Relaxed point defects in LiNbSSe (R3m)

Each is one defect in a periodic cell, named by the atoms that it adds and removes. Nearby atoms may have rearranged, and its site needn't be the most stable one. Unless it was free, the lattice is the bulk crystal's, which may come from another functional.

S in place of one Nb atom (Li12Nb11S13Se12, charge -2, atomic moments summing to 0.8 μB), relaxed in r2SCAN+rVV10:
48
Lattice="-6.8474 1.9767 -6.6404 -1.7118 -6.9183 -6.6404 -8.5592 0.9883 6.6404" pbc="T T T"
Li -8.536 -4.797 -12.858
S -9.517 -4.391 -10.175
Se -11.956 -2.979 -8.452
Se -8.502 -2.966 -8.527
Li -10.248 -4.063 -6.702
Li -6.82 -4.062 -6.677
Li -13.713 -4.039 -6.591
Li -8.587 -1.059 -6.628
Li -11.976 -1.019 -6.625
Li -5.146 -0.911 -6.591
S -11.963 -4.959 -5.108
S -5.113 -4.979 -5.114
S -8.526 -4.95 -5.106
S -13.682 -2.008 -5.115
S -10.287 -2.032 -5.143
S -6.844 -1.996 -5.113
S -3.443 -1.952 -5.105
S -8.664 0.88 -5.135
S -5.082 0.964 -5.11
Nb -10.263 -3.989 -3.554
Nb -3.329 -3.925 -3.621
Nb -11.994 -1.015 -3.559
Nb -15.373 -0.921 -3.595
Nb -13.667 -4.004 -3.54
Nb -6.832 -3.98 -3.548
Nb -8.606 -1.073 -3.541
Nb -5.126 -0.997 -3.549
Nb -10.27 1.858 -3.467
Se -13.701 -1.994 -1.853
Se -10.302 -2.028 -1.871
Se -6.819 -2.001 -1.858
Se -3.413 -2.011 -1.853
Se -11.937 -4.968 -1.816
Se -8.529 -4.942 -1.818
Se -12.015 0.94 -1.823
Se -15.402 1.001 -1.813
Se -5.121 0.964 -1.829
Se -8.793 0.72 -1.524
Li -6.775 0.097 -0.084
Li -12.023 -2.932 -0.039
Li -8.392 -2.797 -0.039
Li -3.499 0.007 -0.041
Li -10.324 -0.142 0.111
S -10.148 -3.556 1.219
S -5.137 -1.003 1.547
S -8.498 -0.925 1.548
Nb -10.262 -0.001 3.099
Nb -6.843 0.006 3.115

S in place of one Nb atom (Li12Nb11S13Se12, charge -4, atomic moments summing to 0.8 μB), relaxed in r2SCAN+rVV10:
48
Lattice="-6.8474 1.9767 -6.6404 -1.7118 -6.9183 -6.6404 -8.5592 0.9883 6.6404" pbc="T T T"
Se -8.547 -2.991 -8.536
Se -11.984 -2.929 -8.51
Li -10.132 -3.934 -6.762
Li -13.438 -3.885 -6.661
Li -6.897 -3.908 -6.72
Li -8.59 -1.071 -6.721
Li -6.834 1.836 -5.609
S -8.956 0.912 -5.326
S -1.702 -4.81 -5.165
S -6.85 -1.965 -5.174
S -11.871 -4.912 -5.093
S -8.534 -4.898 -5.138
S -5.128 -4.893 -5.108
S -13.702 -1.958 -5.119
S -10.307 -1.978 -5.144
S -3.416 -1.965 -5.113
Nb -13.573 -3.943 -3.558
Nb -10.226 -3.933 -3.553
Nb -6.85 -3.909 -3.575
Nb -3.418 -3.905 -3.559
Nb -12.008 -0.964 -3.575
Nb -15.418 -0.918 -3.556
Nb -8.671 -0.896 -3.562
Nb -5.052 -0.87 -3.556
S -6.858 0.695 -3.598
Nb -10.404 1.991 -3.594
Se -13.68 -1.942 -1.858
Se -12.045 1.006 -1.878
Se -11.883 -4.923 -1.836
Se -8.517 -4.898 -1.834
Se -10.3 -1.957 -1.846
Se -6.856 -1.965 -1.796
Se -3.416 -1.969 -1.85
Se -15.392 1.033 -1.818
Se -8.911 0.955 -1.585
Se -4.832 0.996 -1.635
Li -6.865 0.169 -0.228
Li -11.931 -2.981 0.022
Li -8.603 -2.922 0.021
Li -5.149 -2.897 -0.001
Li -13.681 0.015 0.002
Li -10.369 0.028 0.102
Li -3.552 0.032 0.066
S -13.255 1.938 1.293
S -5.258 -0.96 1.495
S -8.557 -0.939 1.507
Nb -10.254 0.019 3.104
Nb -6.893 0.052 3.078

S in place of one Nb atom (Li12Nb11S13Se12, charge -6, atomic moments summing to 0.8 μB), relaxed in r2SCAN+rVV10:
48
Lattice="-6.8474 1.9767 -6.6404 -1.7118 -6.9183 -6.6404 -8.5592 0.9883 6.6404" pbc="T T T"
Se -11.955 -2.98 -8.473
Se -8.533 -2.954 -8.478
Li -10.17 -3.92 -6.711
Li -6.867 -3.944 -6.69
Li -8.558 -1.251 -6.724
Li -13.608 -3.994 -6.609
Li -11.864 -0.902 -6.58
Li -7.041 1.858 -5.84
S -9.068 0.711 -5.737
S -5.106 -4.96 -5.12
S -11.947 -4.924 -5.104
S -8.523 -4.904 -5.115
S -13.672 -1.961 -5.133
S -10.253 -2.011 -5.077
S -3.429 -1.978 -5.115
S -6.849 -1.92 -5.128
Nb -6.849 -3.935 -3.55
Nb -3.412 -3.915 -3.574
Nb -11.989 -0.975 -3.555
Nb -5.09 -0.985 -3.572
Nb -8.556 -0.701 -3.586
S -7.574 1.538 -3.618
Nb -10.032 1.846 -3.582
Nb -10.249 -4.01 -3.538
Nb -13.63 -3.927 -3.544
Nb -15.359 -0.941 -3.548
Se -10.222 -1.956 -1.894
Se -3.446 -1.991 -1.901
Se -11.952 1.036 -1.897
Se -11.943 -4.927 -1.802
Se -8.517 -4.907 -1.807
Se -13.658 -1.952 -1.818
Se -6.844 -1.933 -1.822
Se -15.382 1.017 -1.803
Se -5.102 1.011 -1.823
Se -8.857 0.83 -1.278
Li -6.779 0.111 -0.08
Li -3.654 0.154 -0.074
Li -11.92 -2.969 0.026
Li -8.565 -2.877 0.023
Li -13.659 0.068 0.024
Li -10.411 -0.142 0.137
S -10.224 -3.781 1.434
S -13.515 1.94 1.434
S -8.531 -0.962 1.534
S -5.168 -0.929 1.57
Nb -10.254 0.016 3.106
Nb -6.905 0.069 3.102

One Li vacancy (Li22Nb23S23Se23, charge -1), relaxed in r2SCAN+rVV10:
91
Lattice="8.5592 8.895 0 10.2711 -1.9767 6.6404 10.2711 -3.9533 -6.6404" pbc="T T T"
S 10.271 -1.993 -5.084
S 13.691 -1.98 -5.094
S 11.979 0.981 -5.105
S 15.411 0.991 -5.104
S 17.132 3.96 -5.085
S 20.528 3.962 -5.084
Nb 13.691 -3.962 -3.536
Nb 8.568 -0.99 -3.534
Nb 11.974 -0.99 -3.536
Nb 15.409 -0.988 -3.541
Nb 10.27 1.977 -3.543
Nb 13.693 1.973 -3.543
Nb 17.114 1.983 -3.535
Nb 20.545 1.984 -3.536
Nb 15.412 4.932 -3.536
Nb 18.831 4.941 -3.539
Se 6.844 -1.976 -1.831
Se 10.271 -1.977 -1.821
Se 13.697 -1.976 -1.832
Se 17.122 -1.985 -1.835
Se 20.542 -1.979 -1.838
Se 5.127 0.99 -1.835
Se 8.557 0.994 -1.831
Se 11.981 0.992 -1.833
Se 15.404 0.987 -1.832
Se 18.829 0.987 -1.83
Se 22.255 0.987 -1.832
Se 23.974 3.949 -1.834
Se 10.268 3.961 -1.838
Se 13.691 3.951 -1.834
Se 17.119 3.954 -1.822
Se 20.542 3.954 -1.821
Se 11.979 6.918 -1.838
Li 11.984 -2.967 0.012
Li 15.414 -2.973 0.014
Li 18.865 -3.025 0.025
Li 22.209 -3.029 0.023
Li 3.347 -0.005 0.023
Li 6.834 0.001 0.012
Li 10.266 0.002 0.011
Li 13.692 -0.002 0.012
Li 17.12 -0.01 0.013
Li 20.539 -0.008 0.013
Li 23.965 -0.007 0.013
Li 5.127 2.967 0.015
Li 8.554 2.977 0.015
Li 11.973 2.973 0.012
Li 15.401 2.962 0.013
Li 18.828 2.961 0.014
Li 22.262 2.962 0.013
Li 25.75 2.958 0.024
Li 13.685 5.932 0.012
Li 17.112 5.928 0.012
Li 6.875 5.995 0.024
Li 10.234 5.994 0.024
S 17.124 -3.958 1.546
S 5.127 -0.989 1.534
S 8.557 -0.991 1.527
S 11.979 -0.991 1.528
S 15.407 -0.992 1.536
S 18.831 -0.996 1.538
S 6.846 1.978 1.535
S 10.267 1.978 1.534
S 13.689 1.976 1.533
S 17.115 1.973 1.535
S 20.544 1.975 1.533
S 23.973 1.974 1.534
S 8.558 4.949 1.546
S 11.975 4.947 1.535
S 15.403 4.939 1.534
S 18.828 4.942 1.529
S 22.256 4.941 1.535
Nb 11.978 -2.965 3.097
Nb 15.406 -2.966 3.099
Nb 6.85 -0.006 3.092
Nb 10.269 -0.006 3.096
Nb 13.686 -0.005 3.093
Nb 17.117 -0.002 3.097
Nb 8.558 2.964 3.099
Nb 11.981 2.967 3.095
Nb 15.403 2.961 3.095
Nb 18.829 2.97 3.092
Nb 22.256 2.962 3.094
Nb 13.692 5.928 3.096
Nb 17.12 5.929 3.095
Se 8.564 -0.994 4.797
Se 11.972 -0.993 4.799
Se 13.688 1.972 4.804
Se 17.118 1.982 4.804
Se 15.406 4.94 4.802
Se 18.827 4.95 4.797
